Relaxed crystal structures

Bi2(SeO4)3 (R-3), relaxed in r2SCAN:
{"group": "R-3", "cell": {"a": 9.434, "c": 24.91}, "sites": [["Bi", "6c", 0, 0, 0.1497], ["Bi", "6c", 0, 0, 0.3588], ["Se", "18f", 0.2772, -0.0069, 0.249], ["O", "18f", 0.1181, 0.9029, 0.208], ["O", "18f", 0.2152, 1.009, 0.3093], ["O", "18f", 0.4102, 0.1761, 0.2274], ["O", "18f", 0.3617, 0.8772, 0.2517]]}

Se3O4 (P3121), relaxed in r2SCAN:
{"group": "P3_121", "cell": {"a": 9.665, "c": 5.164}, "sites": [["Se", "3a", 0.9036, 0, "1/3"], ["Se", "6c", 0.5264, 0.1133, 0.5775], ["O", "3a", 0.3756, 0, "1/3"], ["O", "3b", 0.3916, 0, "5/6"], ["O", "6c", 0.5015, 0.2669, 0.5984]]}

Se3O4 (R-3), relaxed in r2SCAN:
{"group": "R-3", "cell": {"a": 23.356, "c": 5.109}, "sites": [["Se", "18f", 0.0941, 0.0116, 0.6082], ["Se", "18f", 0.2851, 0.0389, 0.6719], ["Se", "18f", 0.2179, 0.0596, 0.1637], ["O", "18f", 0.2661, 0.09, 0.459], ["O", "18f", 0.2919, 0.0876, 0.9565], ["O", "18f", 0.3632, 0.0697, 0.6119], ["O", "18f", 0.2015, 0.1179, 0.1131]]}
